Relaxed point defects in Sr3Ga2O6 (R3c)

Each is one defect in a periodic cell, named by the atoms that it adds and removes. Nearby atoms may have rearranged, and its site needn't be the most stable one. Unless it was free, the lattice is the bulk crystal's, which may come from another functional.

O in place of one Sr atom (Ga12O37Sr17, charge -3, atomic moments summing to 0.9 μB), relaxed in r2SCAN:
66
Lattice="-5.7125 -9.8943 0 -11.425 0 0 -5.7125 -3.2981 -9.3727" pbc="T T T"
Ga -8.951 -8.203 -9.222
Ga -14.145 -8.099 -9.227
Ga -11.387 -3.721 -9.171
O -15.644 -9.11 -8.769
O -18.717 -8.915 -8.85
O -9.538 -3.788 -8.691
O -17.462 -11.896 -8.556
O -14.717 -6.418 -8.598
O -10.077 -9.486 -8.415
Sr -17.361 -6.761 -8.366
Sr -20.268 -11.652 -8.232
Sr -14.237 -11.27 -8.181
O -8.828 -6.829 -7.981
O -13.095 -8.829 -7.854
O -12.157 -4.743 -7.791
O -7.046 -4.643 -7.664
Ga -8.84 -5.046 -7.475
Ga -13.863 -5.28 -7.34
O -15.027 -3.887 -7.303
O -11.975 -11.318 -7.244
Sr -17.315 -9.976 -7.169
Ga -11.519 -9.566 -7.226
Sr -8.599 -8.39 -6.076
O -17.165 -7.752 -6.104
Sr -5.671 -3.387 -6.05
Sr -11.303 -3.172 -6.116
O -15.417 -11.072 -6.039
O -19.27 -10.783 -5.975
Sr -14.668 -8.26 -6.046
O -9.659 -4.958 -5.821
O -10.948 -8.76 -5.696
O -13.676 -6.128 -5.729
Sr -11.441 -6.569 -4.698
Ga -14.43 -11.318 -4.496
Ga -5.94 -6.903 -4.486
O -7.222 -2.446 -4.253
Ga -13.96 -1.603 -4.307
O -5.769 -5.104 -4.209
O -13.883 -9.557 -4.075
O -4.183 -2.388 -4.105
O -7.735 -7.243 -4.021
O -12.728 -3.04 -4.035
Sr -14.591 -4.939 -3.767
Sr -11.394 -10.17 -3.693
Sr -8.443 -4.703 -3.683
O -16.014 -7.525 -3.357
O -9.812 -2.288 -3.281
O -8.117 -10.153 -3.028
O -13.191 -6.841 -3.005
O -10.328 -8.08 -2.913
O -10.809 -4.977 -2.855
Ga -14.361 -8.214 -2.831
Ga -11.348 -3.24 -2.758
Ga -8.546 -8.347 -2.711
Sr -5.728 -3.26 -2.274
O -3.988 -4.719 -1.473
O -7.486 -4.728 -1.394
O -6.189 -1.075 -1.402
O -14.246 -8.883 -1.157
Sr -11.542 -6.773 -1.208
Sr -5.682 -6.809 -1.173
O -7.795 -8.024 -1.082
O -11.588 -2.462 -1.139
Sr -9.223 -1.307 -1.021
Sr -1.417 -0.5 -0.699
O -16.399 -9.196 -0.562

O in place of one Sr atom (Ga12O37Sr17, charge +1, atomic moments summing to 0.9 μB), loosely relaxed in r2SCAN:
66
Lattice="-5.7125 -9.8943 0 -11.425 0 0 -5.7125 -3.2981 -9.3727" pbc="T T T"
Ga -11.302 -3.637 -9.168
Ga -14.222 -8.191 -9.057
Ga -8.813 -8.175 -9.148
O -15.594 -9.358 -8.845
O -18.644 -9.02 -8.848
O -17.495 -11.872 -8.596
O -10.097 -9.419 -8.614
O -9.53 -3.9 -8.56
Sr -20 -11.461 -8.355
Sr -17.382 -6.741 -8.384
O -14.806 -6.57 -8.289
Sr -14.083 -11.437 -8.195
O -12.393 -4.778 -8.191
O -8.557 -6.783 -7.942
O -13.059 -8.99 -7.829
O -15.18 -3.774 -7.719
O -11.653 -11.466 -7.463
O -6.896 -4.537 -7.476
Ga -14.016 -5.124 -7.379
Ga -11.405 -9.66 -7.315
Ga -8.656 -5.026 -7.309
Sr -17.142 -10.029 -7.083
Sr -11.357 -3.504 -6.181
O -15.437 -11.541 -6.067
O -19.337 -10.529 -6.1
O -16.809 -7.8 -6.068
Sr -5.362 -3.336 -6.016
Sr -8.626 -8.194 -5.912
Sr -14.27 -7.981 -5.947
O -11.004 -8.77 -5.758
O -13.528 -5.644 -5.685
O -9.609 -5.197 -5.724
Sr -11.43 -6.628 -4.68
Ga -19.6 -11.355 -4.497
Ga -14.784 -11.345 -4.415
Ga -17.111 -7.382 -4.383
O -7.126 -2.205 -4.428
O -12.482 -2.632 -4.161
O -14.301 -9.622 -4.115
O -3.972 -2.443 -4.105
O -7.379 -7.162 -3.882
O -6.388 -4.268 -3.781
Sr -11.089 -10.097 -3.707
Sr -14.042 -4.863 -3.428
O -6.737 -3.056 -3.356
Sr -8.898 -5.052 -3.315
O -8.488 -10.034 -3.178
O -15.817 -7.061 -3.198
O -13.059 -7.335 -3.03
O -9.614 -2.494 -3.017
O -9.887 -7.548 -2.945
O -11.37 -4.824 -2.832
Ga -14.476 -8.414 -2.678
Ga -11.422 -2.98 -2.657
Ga -8.254 -8.298 -2.559
O -5.716 -0.924 -1.5
O -3.737 -4.344 -1.39
Sr -3.306 -1.942 -1.378
Sr -5.772 -5.916 -1.31
O -7.738 -4.464 -1.259
O -14.895 -9.284 -1.16
Sr -11.489 -6.809 -1.169
O -7.241 -8.162 -1.058
O -12.086 -2.223 -1.138
Sr -7.998 -1.921 -1.092
Sr -17.091 -9.928 -0.143

O in place of one Ga atom (Ga11O37Sr18, charge +1), loosely relaxed in r2SCAN:
66
Lattice="-5.7125 -9.8943 0 -11.425 0 0 -5.7125 -3.2981 -9.3727" pbc="T T T"
Ga -14.079 -8.069 -9.274
Ga -8.51 -8.144 -9.213
Ga -11.497 -3.599 -9.164
O -18.167 -8.552 -9.028
O -17.267 -11.688 -8.778
O -15.349 -9.299 -8.843
O -14.615 -6.421 -8.683
O -9.762 -4.033 -8.696
O -9.431 -9.552 -8.5
Sr -14.391 -11.588 -8.347
Sr -19.883 -11.775 -8.199
Sr -17.231 -6.398 -8.153
O -13.235 -9.24 -7.99
O -8.472 -6.729 -7.892
O -12.738 -4.069 -7.85
O -7.23 -4.073 -7.737
O -15.608 -4.013 -7.687
Ga -14.166 -5.141 -7.36
Ga -8.82 -4.977 -7.375
Sr -17.159 -9.779 -7.166
O -11.539 -9.527 -7.184
O -11.576 -10.878 -7.016
O -15.346 -11.137 -6.103
Sr -8.839 -8.498 -6.11
O -19.104 -10.802 -5.996
O -16.675 -7.659 -6.044
Sr -11.356 -3.096 -5.966
O -11.469 -8.833 -5.902
Sr -14.315 -8.32 -5.945
Sr -5.737 -3.265 -5.906
O -13.676 -5.945 -5.795
O -9.753 -4.992 -5.804
Sr -11.481 -6.446 -4.633
Ga -14.527 -11.339 -4.482
Ga -17.202 -6.91 -4.443
Ga -13.94 -1.59 -4.374
O -5.731 -5.064 -4.278
O -7.562 -7.372 -4.172
O -7.301 -2.429 -4.129
O -4.212 -2.281 -4.142
O -14 -9.645 -3.855
O -12.836 -3.06 -3.926
Sr -8.463 -4.844 -3.698
Sr -11.419 -10.064 -3.615
Sr -14.539 -5.088 -3.643
O -9.925 -2.268 -3.259
O -10.074 -7.991 -3.179
O -8.244 -10.231 -3.002
O -16.036 -7.27 -3.015
O -13.173 -7.117 -2.906
O -10.86 -4.894 -2.851
Ga -8.285 -8.381 -2.754
Ga -14.537 -8.314 -2.617
Ga -11.433 -3.167 -2.65
Sr -5.703 -3.316 -2.474
O -7.395 -4.644 -1.409
O -6.094 -1.11 -1.402
Sr -11.345 -6.699 -1.28
O -3.71 -4.25 -1.342
Sr -8.523 -1.609 -1.322
Sr -2.899 -1.911 -1.189
O -7.404 -8.186 -1.12
O -11.884 -2.283 -1.1
O -14.981 -9.164 -1.047
Sr -5.601 -6.402 -0.828
Sr -17.205 -9.93 -0.345

O in place of one Ga atom (Ga11O37Sr18, charge +3), loosely relaxed in r2SCAN:
66
Lattice="-5.7125 -9.8943 0 -11.425 0 0 -5.7125 -3.2981 -9.3727" pbc="T T T"
Ga -14.219 -8.141 -9.2
Ga -8.844 -8.002 -9.167
Ga -11.389 -3.636 -9.164
O -15.628 -9.279 -8.876
O -10.135 -9.275 -8.757
O -18.751 -9.001 -8.742
O -17.567 -11.838 -8.589
O -9.622 -3.86 -8.589
O -14.833 -6.508 -8.512
Sr -20.11 -11.441 -8.368
Sr -14.133 -11.486 -8.159
Sr -17.426 -6.657 -8.214
O -12.472 -4.687 -8.096
O -13.109 -9.042 -7.988
O -8.58 -6.771 -7.793
O -11.552 -11.362 -7.746
O -15.276 -3.817 -7.716
O -7.042 -4.375 -7.523
Ga -11.424 -9.544 -7.421
Ga -14.105 -5.166 -7.354
Ga -8.769 -4.989 -7.335
Sr -17.138 -9.928 -7.09
Sr -11.412 -3.34 -6.189
Sr -14.454 -8.138 -6.058
O -15.45 -11.411 -6.029
O -16.976 -7.709 -5.993
Sr -5.54 -3.218 -5.986
O -19.32 -10.963 -5.796
O -11.062 -8.711 -5.844
Sr -8.632 -8.301 -5.846
O -9.718 -5.022 -5.751
O -13.72 -5.862 -5.717
Sr -11.483 -6.503 -4.782
Ga -14.474 -11.371 -4.482
O -19.579 -11.339 -4.452
Ga -5.76 -6.78 -4.429
O -3.403 -2.415 -4.348
O -5.614 -4.95 -4.168
O -7.101 -2.262 -4.221
O -14.192 -9.591 -4.087
O -7.525 -7.111 -3.837
Sr -8.342 -4.657 -3.783
O -12.066 -4.059 -3.756
Sr -11.656 -9.736 -3.668
O -8.979 -9.826 -3.622
Sr -14.433 -5.186 -3.472
O -15.997 -7.241 -3.059
O -13.108 -7.316 -2.974
O -9.589 -2.391 -3.033
O -10.143 -7.834 -2.922
O -11.125 -4.846 -2.824
Ga -14.585 -8.398 -2.699
Ga -8.39 -8.256 -2.672
Ga -11.195 -2.93 -2.469
Sr -5.705 -3.283 -2.348
O -5.795 -1.001 -1.494
O -7.563 -4.557 -1.387
O -3.556 -3.9 -1.394
Sr -2.969 -1.444 -1.38
Sr -6.02 -6.592 -1.151
O -14.939 -9.218 -1.11
O -7.54 -8.641 -1.132
Sr -11.579 -6.818 -1.103
O -12.03 -2.197 -1.101
Sr -8.302 -1.59 -0.997
Sr -11.377 -0.046 -0.016

O in place of one Ga atom (Ga11O37Sr18, charge -1), loosely relaxed in r2SCAN:
66
Lattice="-5.7125 -9.8943 0 -11.425 0 0 -5.7125 -3.2981 -9.3727" pbc="T T T"
Ga -14.283 -7.997 -9.303
Ga -11.312 -3.574 -9.179
Ga -8.815 -8.119 -9.093
O -15.883 -8.774 -8.891
O -17.084 -11.664 -8.787
O -18.763 -9.068 -8.718
O -14.639 -6.226 -8.741
O -9.558 -3.979 -8.71
Sr -14.443 -11.344 -8.537
O -13.225 -9.148 -8.361
Sr -19.697 -11.73 -8.308
O -9.798 -9.739 -8.324
Sr -17.204 -6.628 -8.179
O -11.567 -11.4 -8.053
O -12.599 -4.058 -7.936
O -8.667 -6.819 -7.797
O -7.025 -4.427 -7.622
O -15.411 -3.813 -7.522
O -10.969 -10.294 -7.406
Ga -14.078 -5.064 -7.375
Ga -8.747 -4.999 -7.354
Sr -17.055 -9.756 -7.006
O -15.241 -11.217 -6.168
Sr -13.535 -8.358 -6.138
O -19.015 -10.948 -6.037
Sr -8.898 -8.624 -6.013
O -16.701 -7.647 -5.999
Sr -5.747 -3.188 -5.964
Sr -11.344 -3.084 -6.009
O -13.535 -5.857 -5.82
O -9.717 -4.877 -5.805
O -11.177 -8.454 -5.46
Ga -14.555 -11.255 -4.473
Sr -11.408 -6.327 -4.53
Ga -13.983 -1.7 -4.473
Ga -5.808 -6.931 -4.421
O -5.795 -5.077 -4.281
O -7.622 -7.367 -4.11
O -4.162 -2.517 -4.146
O -7.399 -2.436 -4.065
O -13.935 -9.569 -3.952
O -12.814 -3.063 -3.904
Sr -14.633 -5.106 -3.733
Sr -8.419 -4.893 -3.729
Sr -11.295 -9.763 -3.518
O -8.603 -10.155 -3.319
O -10.087 -1.862 -3.183
O -16.118 -7.29 -2.957
O -13.241 -7.024 -2.903
O -10.74 -4.732 -2.766
Ga -8.321 -8.397 -2.702
Ga -14.567 -8.3 -2.693
O -10.048 -7.803 -2.588
Ga -11.407 -3.05 -2.63
Sr -5.737 -3.344 -2.514
O -7.597 -4.448 -1.482
Sr -8.316 -1.658 -1.419
O -5.85 -1.141 -1.399
O -3.829 -4.295 -1.284
Sr -2.967 -1.817 -1.333
O -7.336 -8.51 -1.162
Sr -11.536 -6.506 -1.185
O -14.802 -9.233 -1.11
O -12.05 -2.364 -1.048
Sr -5.938 -6.463 -0.76
Sr -11.309 -0.145 -0.208

O in place of one Ga atom (Ga11O37Sr18, charge -3), loosely relaxed in r2SCAN:
66
Lattice="-5.7125 -9.8943 0 -11.425 0 0 -5.7125 -3.2981 -9.3727" pbc="T T T"
Ga -14.138 -8.049 -9.27
Ga -8.619 -7.852 -9.307
Ga -11.411 -3.485 -9.116
O -15.703 -8.912 -8.859
O -17.341 -11.579 -8.775
O -14.472 -6.282 -8.726
O -9.686 -3.788 -8.47
Sr -14.29 -11.322 -8.396
O -18.511 -8.333 -8.45
Sr -19.892 -11.836 -8.198
O -9.737 -9.774 -8.203
O -13.059 -9.063 -8.233
Sr -16.938 -6.528 -8.088
O -11.967 -11.778 -8.003
O -9.465 -6.806 -8.019
O -12.637 -4.012 -7.812
O -7.197 -4.859 -7.539
O -15.528 -4.069 -7.496
Ga -8.981 -5.15 -7.336
Ga -14.036 -5.129 -7.326
Sr -17.115 -9.687 -6.988
Sr -9.075 -8.534 -6.23
O -15.26 -11.124 -6.112
Sr -5.948 -3.25 -6.064
O -19.047 -10.9 -6.033
Sr -13.674 -8.384 -6.049
Sr -11.298 -3.046 -5.956
O -16.43 -7.658 -5.883
O -13.51 -5.902 -5.765
O -9.797 -4.961 -5.699
O -11.285 -8.545 -5.443
Sr -11.443 -6.417 -4.452
Ga -14.074 -1.695 -4.502
Ga -14.565 -11.256 -4.43
Ga -17.197 -6.997 -4.358
O -4.293 -2.481 -4.376
O -7.618 -7.456 -4.189
O -5.795 -5.142 -4.199
O -12.855 -3.037 -3.962
O -7.433 -2.469 -3.994
O -13.94 -9.604 -3.829
Sr -14.625 -5.073 -3.751
Sr -8.414 -4.967 -3.677
Sr -11.317 -9.884 -3.557
O -8.734 -10.195 -3.316
O -10.143 -1.937 -3.237
Ga -8.408 -8.418 -2.772
O -16.205 -7.425 -2.836
O -13.31 -7.01 -2.828
O -10.823 -4.748 -2.728
Ga -14.592 -8.318 -2.567
O -10.113 -7.749 -2.635
Ga -11.5 -3.065 -2.626
Sr -5.631 -3.366 -2.476
O -7.57 -4.43 -1.493
O -3.411 -3.853 -1.549
Sr -8.332 -1.757 -1.456
O -5.863 -1.118 -1.319
O -7.509 -8.695 -1.207
O -14.824 -9.36 -1.051
Sr -11.607 -6.442 -1.078
Sr -2.87 -1.48 -1.129
O -12.005 -2.357 -1.021
Sr -5.842 -6.765 -0.4
O -14.857 -6.388 -0.208
Sr -11.337 -0.164 -0.175

O in place of one Ga atom (Ga11O37Sr18, charge +2, atomic moments summing to 0.9 μB), loosely relaxed in r2SCAN:
66
Lattice="-5.7125 -9.8943 0 -11.425 0 0 -5.7125 -3.2981 -9.3727" pbc="T T T"
Ga -14.199 -8.116 -9.173
Ga -11.371 -3.639 -9.154
Ga -8.886 -7.989 -9.116
O -15.619 -9.241 -8.868
O -10.165 -9.303 -8.784
O -17.514 -11.809 -8.661
O -18.774 -8.982 -8.729
O -9.599 -3.888 -8.627
O -14.829 -6.486 -8.513
Sr -20.088 -11.444 -8.405
Sr -14.167 -11.46 -8.17
Sr -17.455 -6.65 -8.192
O -12.482 -4.616 -8.037
O -13.109 -9.004 -7.936
O -15.303 -3.825 -7.76
O -11.596 -11.369 -7.704
O -8.648 -6.822 -7.676
O -7.053 -4.424 -7.517
Ga -11.424 -9.552 -7.412
Ga -14.121 -5.152 -7.341
Ga -8.799 -5.005 -7.321
Sr -17.136 -9.916 -7.131
Sr -11.466 -3.239 -6.153
O -15.44 -11.339 -6.014
O -19.212 -11.127 -5.967
Sr -14.462 -8.158 -6.014
O -16.968 -7.73 -5.999
Sr -5.56 -3.252 -5.981
O -11.018 -8.737 -5.83
Sr -8.577 -8.505 -5.721
O -13.747 -5.875 -5.715
O -9.753 -4.897 -5.746
Sr -11.454 -6.465 -4.828
O -13.684 -1.818 -4.664
O -14.762 -2.66 -4.595
Ga -14.431 -11.377 -4.48
Ga -5.772 -6.809 -4.431
O -7.093 -2.312 -4.23
O -14.106 -9.61 -4.052
O -5.625 -4.98 -4.146
O -7.503 -7.151 -3.813
O -12.134 -3.961 -3.754
Sr -8.405 -4.742 -3.733
Sr -11.542 -9.63 -3.585
O -8.932 -9.876 -3.461
Sr -14.443 -5.181 -3.471
O -15.975 -7.267 -3.093
O -13.105 -7.302 -2.966
O -9.586 -2.371 -3.032
O -10.135 -7.496 -2.935
O -11.184 -4.788 -2.87
Ga -14.563 -8.404 -2.699
Ga -8.503 -8.26 -2.653
Ga -11.202 -2.88 -2.48
Sr -5.719 -3.273 -2.362
Sr -2.941 -1.418 -1.453
O -5.852 -1.011 -1.476
O -7.55 -4.542 -1.365
O -3.566 -3.889 -1.361
Sr -6.038 -6.598 -1.214
O -14.98 -9.212 -1.119
O -7.58 -8.551 -1.094
Sr -11.57 -6.726 -1.131
O -12.01 -2.177 -1.081
Sr -8.327 -1.568 -0.987
Sr -11.423 -0.013 -0.003

O in place of one Ga atom (Ga11O37Sr18, charge -2, atomic moments summing to 0.8 μB), loosely relaxed in r2SCAN:
66
Lattice="-5.7125 -9.8943 0 -11.425 0 0 -5.7125 -3.2981 -9.3727" pbc="T T T"
O -20.751 -9.695 -9.365
Ga -8.636 -7.886 -9.294
Ga -14.106 -8.098 -9.24
Ga -11.427 -3.47 -9.13
O -15.695 -8.922 -8.852
O -17.307 -11.561 -8.778
O -14.433 -6.316 -8.765
O -18.493 -8.395 -8.538
O -9.722 -3.79 -8.458
Sr -14.42 -11.289 -8.425
Sr -19.896 -11.806 -8.196
O -13.081 -9.175 -8.19
Sr -16.945 -6.53 -8.153
O -10.042 -9.906 -8.088
O -11.928 -11.742 -7.966
O -9.362 -6.805 -7.969
O -12.684 -3.987 -7.857
O -7.186 -4.688 -7.671
O -15.565 -4.1 -7.564
Ga -14.051 -5.137 -7.36
Ga -8.941 -5.11 -7.336
Sr -17.123 -9.674 -6.967
Sr -9.107 -8.572 -6.213
O -15.277 -11.153 -6.091
O -19.082 -10.863 -6.036
Sr -13.671 -8.385 -6.034
Sr -5.91 -3.344 -5.987
Sr -11.302 -3.083 -5.996
O -16.436 -7.618 -5.928
O -13.502 -5.88 -5.793
O -9.738 -4.95 -5.695
O -11.296 -8.519 -5.426
Sr -11.43 -6.383 -4.465
Ga -14.061 -1.682 -4.493
Ga -14.586 -11.268 -4.402
Ga -17.178 -7.001 -4.379
O -4.275 -2.492 -4.371
O -7.584 -7.482 -4.187
O -5.779 -5.145 -4.21
O -12.833 -3.022 -3.978
O -7.487 -2.531 -3.957
O -13.902 -9.621 -3.826
Sr -14.597 -5.059 -3.756
Sr -8.421 -5.015 -3.628
Sr -11.295 -9.836 -3.53
O -8.715 -10.208 -3.27
O -10.16 -1.803 -3.138
O -16.179 -7.435 -2.862
Ga -8.374 -8.427 -2.761
O -13.286 -6.997 -2.831
O -10.781 -4.697 -2.74
Ga -14.558 -8.317 -2.592
O -10.065 -7.718 -2.643
Ga -11.48 -3.021 -2.637
Sr -5.645 -3.354 -2.474
O -3.454 -3.919 -1.529
O -7.437 -4.643 -1.442
Sr -8.299 -1.699 -1.437
O -5.848 -1.115 -1.326
O -7.486 -8.659 -1.171
O -14.78 -9.328 -1.054
Sr -11.57 -6.415 -1.102
Sr -2.897 -1.526 -1.098
O -12.026 -2.342 -1.029
Sr -5.934 -6.652 -0.609
Sr -11.296 -0.153 -0.308

Sr in place of one O atom (Ga12O35Sr19, charge +2), relaxed in r2SCAN:
66
Lattice="-5.7125 -9.8943 0 -11.425 0 0 -5.7125 -3.2981 -9.3727" pbc="T T T"
Ga -8.919 -8.273 -9.232
Sr -11.372 -13.03 -9.14
Ga -14.071 -7.993 -9.098
Ga -11.313 -3.553 -9.055
O -17.197 -11.635 -9.041
O -15.638 -8.943 -8.914
O -18.744 -9.049 -8.833
O -14.619 -6.236 -8.654
O -10.128 -9.567 -8.586
O -9.54 -3.823 -8.462
Sr -14.327 -11.264 -8.301
Sr -17.226 -6.794 -8.349
Sr -19.768 -11.59 -8.208
O -8.631 -6.725 -8.249
O -13.109 -8.871 -7.758
O -6.898 -4.655 -7.657
O -12.53 -3.997 -7.715
O -11.999 -11.452 -7.406
Ga -8.661 -5.078 -7.373
O -15.348 -3.709 -7.432
Sr -17.149 -9.951 -7.303
Ga -11.492 -9.693 -7.283
Ga -14.063 -5.013 -7.309
Sr -8.605 -8.168 -6.085
O -16.916 -7.813 -6.099
O -19.117 -10.52 -5.868
O -15.544 -11.074 -5.841
Sr -14.404 -8.264 -5.773
O -13.64 -5.93 -5.783
O -9.528 -5.411 -5.804
Sr -5.789 -3.373 -5.83
O -10.931 -8.892 -5.728
Sr -11.174 -3.438 -5.673
Sr -11.474 -6.672 -4.815
Ga -17.132 -6.919 -4.52
Ga -8.474 -11.408 -4.449
Ga -8.817 -1.56 -4.339
O -7.622 -2.889 -4.092
O -4.404 -2.17 -4.093
O -5.422 -5.212 -4.03
O -12.869 -2.732 -3.954
Sr -17.345 -10.005 -3.855
O -7.416 -7.432 -3.949
O -13.761 -9.845 -3.736
Sr -14.27 -4.913 -3.657
Sr -11.223 -9.843 -3.463
Sr -8.664 -5.122 -3.506
O -16.066 -7.94 -3.327
O -11.118 -4.719 -3.316
O -8.321 -10.167 -2.978
O -13.211 -7.161 -3.018
O -10.15 -1.886 -3.013
O -10.003 -7.67 -2.92
Ga -14.417 -8.454 -2.595
Ga -8.35 -8.341 -2.558
Sr -5.824 -3.349 -2.478
Ga -11.598 -3.115 -2.41
O -3.846 -4.394 -1.467
Sr -5.697 -6.476 -1.371
Sr -11.493 -6.48 -1.329
O -7.491 -4.686 -1.338
Sr -8.376 -1.568 -1.25
O -5.792 -1.205 -1.261
Sr -3.139 -1.919 -1.121
O -14.894 -9.157 -0.977
O -7.343 -8.278 -1.027

Sr in place of one O atom (Ga12O35Sr19, charge +4), loosely relaxed in r2SCAN:
66
Lattice="-5.7125 -9.8943 0 -11.425 0 0 -5.7125 -3.2981 -9.3727" pbc="T T T"
Sr -5.728 -3.295 -9.352
Ga -8.881 -8.194 -9.205
Ga -14.095 -8.003 -9.169
O -9.335 -3.824 -8.852
O -14.583 -6.186 -8.751
O -15.542 -9.006 -8.742
O -18.692 -8.89 -8.735
O -17.421 -11.974 -8.455
O -10.1 -9.442 -8.548
Sr -14.234 -11.282 -8.383
Sr -17.262 -6.761 -8.371
Sr -19.922 -11.453 -8.319
Sr -11.493 -6.287 -8.198
O -9.053 -6.712 -8.076
O -12.847 -8.388 -7.791
O -6.923 -4.685 -7.556
O -11.959 -11.309 -7.465
Ga -8.707 -4.953 -7.452
O -15.31 -3.619 -7.529
Ga -14.402 -5.093 -7.309
Ga -11.468 -9.575 -7.248
Sr -17.148 -9.879 -7.112
O -15.201 -10.912 -6.13
O -17.123 -7.689 -6.07
O -13.312 -5.733 -6.06
O -19.105 -10.844 -6.044
Sr -8.493 -8.415 -6.027
O -9.918 -4.973 -6.044
Sr -5.786 -3.265 -5.897
Sr -11.257 -2.924 -5.897
Sr -14.517 -8.262 -5.81
O -10.908 -8.755 -5.664
Sr -11.424 -6.493 -4.613
Ga -14.409 -11.269 -4.542
Ga -13.992 -1.663 -4.485
Ga -6.02 -6.915 -4.448
O -4.164 -2.501 -4.157
O -5.924 -5.12 -4.118
O -7.212 -2.327 -4.079
O -12.814 -3.027 -3.886
O -13.883 -9.64 -3.786
O -7.854 -7.32 -3.843
Sr -14.539 -5.013 -3.738
Sr -8.5 -4.699 -3.705
Sr -11.271 -10.136 -3.638
O -9.886 -2.394 -3.539
O -15.913 -7.341 -3.441
O -8.567 -10.2 -3.235
O -13.156 -7.027 -2.958
O -10.829 -4.94 -2.8
Ga -14.489 -8.264 -2.655
Ga -11.353 -3.172 -2.701
Ga -8.387 -8.54 -2.459
Sr -5.728 -3.316 -2.483
O -10.195 -8.59 -1.719
O -3.749 -4.331 -1.46
Sr -8.545 -1.475 -1.498
O -7.46 -4.576 -1.35
Sr -2.723 -1.965 -1.391
Sr -5.708 -6.498 -1.345
O -15.032 -9.035 -1.087
O -7.228 -8.333 -1.074
Sr -11.523 -6.549 -1.148
O -11.723 -2.273 -1.142
O -6.025 -1.344 -0.98
Ga -10.877 -9.742 -0.312

Sr in place of one O atom (Ga12O35Sr19, charge +3, atomic moments summing to 0.6 μB), loosely relaxed in r2SCAN:
66
Lattice="-5.7125 -9.8943 0 -11.425 0 0 -5.7125 -3.2981 -9.3727" pbc="T T T"
Ga -14.011 -8.076 -9.114
Ga -8.768 -8.085 -9.116
O -18.512 -8.659 -8.801
O -15.325 -9.249 -8.692
Sr -11.357 -6.372 -8.725
O -9.749 -4.052 -8.742
O -17.517 -11.848 -8.616
O -14.636 -6.372 -8.621
O -9.943 -9.41 -8.53
Sr -19.998 -11.551 -8.303
Sr -14.201 -11.522 -8.267
Sr -17.194 -6.547 -8.226
O -12.691 -8.321 -7.759
O -9.052 -6.784 -7.78
O -11.806 -11.254 -7.655
O -7.127 -4.453 -7.749
O -15.373 -3.843 -7.715
Ga -14.044 -5.048 -7.368
Ga -8.816 -4.98 -7.343
Sr -17.13 -9.869 -7.159
Ga -11.352 -9.528 -7.243
O -15.35 -11.145 -6.108
O -19.08 -10.897 -6.102
Sr -11.39 -3.035 -6.128
Sr -14.533 -8.166 -5.951
O -17.155 -7.733 -5.99
Sr -5.723 -3.264 -6.026
Sr -8.441 -8.465 -5.905
O -13.672 -5.859 -5.757
O -9.825 -4.88 -5.821
O -10.841 -8.799 -5.62
Sr -11.502 -6.481 -4.699
Ga -14.479 -11.272 -4.512
Ga -13.958 -1.682 -4.515
Ga -6.013 -6.881 -4.39
O -6.006 -5.066 -4.305
O -7.171 -2.247 -4.289
O -4.114 -2.555 -4.244
O -13.993 -9.543 -3.95
O -12.731 -2.992 -3.925
O -7.84 -7.277 -3.755
Sr -11.371 -10.126 -3.664
Sr -8.524 -4.67 -3.691
Sr -14.504 -4.989 -3.619
O -8.555 -10.172 -3.331
O -9.73 -2.359 -3.259
O -15.983 -7.196 -3.25
O -13.142 -7.032 -2.867
O -10.842 -4.945 -2.828
Ga -14.512 -8.245 -2.693
Sr -5.752 -3.321 -2.662
Ga -11.314 -3.164 -2.699
Ga -8.436 -8.539 -2.473
O -10.214 -8.639 -1.753
O -7.293 -4.559 -1.256
Sr -2.684 -1.779 -1.339
Sr -8.597 -1.506 -1.265
O -6.113 -1.267 -1.259
O -3.831 -4.039 -1.246
O -15.052 -9.027 -1.127
Sr -5.748 -6.612 -1.14
Sr -11.452 -6.529 -1.136
O -11.73 -2.291 -1.121
O -7.316 -8.489 -1.046
Ga -11.04 -9.733 -0.389
Sr -17.101 -9.915 -0.071

Ga in place of one O atom (Ga13O35Sr18, charge +1), loosely relaxed in r2SCAN:
66
Lattice="-5.7125 -9.8943 0 -11.425 0 0 -5.7125 -3.2981 -9.3727" pbc="T T T"
Ga -8.798 -8.155 -9.183
Ga -14.123 -8.039 -9.202
Ga -11.704 -3.824 -8.982
O -18.646 -9.008 -8.785
O -10.073 -9.438 -8.658
O -15.402 -9.244 -8.73
O -14.696 -6.328 -8.683
O -9.851 -4.057 -8.557
O -17.429 -11.885 -8.542
Sr -14.359 -11.639 -8.324
Sr -19.911 -11.468 -8.318
Sr -17.327 -6.604 -8.31
O -8.504 -6.81 -7.902
O -12.797 -8.393 -7.848
Ga -11.635 -6.726 -7.755
O -7.173 -4.348 -7.721
O -11.932 -11.323 -7.609
Ga -13.853 -4.907 -7.622
O -15.302 -3.754 -7.602
Ga -11.42 -9.619 -7.338
Ga -8.836 -5.064 -7.341
Sr -17.114 -9.906 -7.087
O -15.32 -11.238 -6.119
O -16.942 -7.648 -6.105
O -19.163 -10.765 -6.029
Sr -14.445 -8.032 -5.959
O -13.35 -5.792 -6.003
Sr -8.509 -8.371 -5.944
Sr -11.278 -3.166 -5.934
Sr -5.72 -3.243 -5.941
O -10.931 -8.764 -5.786
O -9.702 -5.065 -5.726
Ga -14.452 -11.294 -4.525
Ga -5.84 -6.824 -4.503
Sr -11.347 -6.55 -4.474
Ga -13.989 -1.61 -4.445
O -5.769 -5.024 -4.192
O -4.182 -2.42 -4.164
O -7.236 -2.357 -4.109
O -13.96 -9.558 -4.013
O -12.78 -2.972 -3.951
O -7.563 -7.259 -3.913
Sr -14.459 -4.956 -3.713
Sr -11.286 -10.018 -3.616
Sr -8.505 -4.704 -3.626
O -9.867 -2.324 -3.351
O -15.907 -7.265 -3.312
O -8.506 -10.177 -3.163
O -13.162 -7.041 -2.9
O -10.126 -7.91 -2.81
Ga -14.478 -8.297 -2.705
O -10.911 -4.848 -2.689
Ga -8.375 -8.398 -2.644
Ga -11.419 -3.091 -2.646
Sr -5.693 -3.273 -2.422
O -7.463 -4.651 -1.383
O -3.605 -4.146 -1.409
Sr -8.553 -1.561 -1.399
O -6.094 -1.08 -1.381
Sr -5.823 -6.553 -1.319
Sr -2.858 -1.737 -1.165
O -14.997 -9.094 -1.139
O -7.407 -8.407 -1.085
Sr -11.424 -6.698 -1.132
O -11.846 -2.177 -1.11
Sr -17.098 -9.852 -0.016
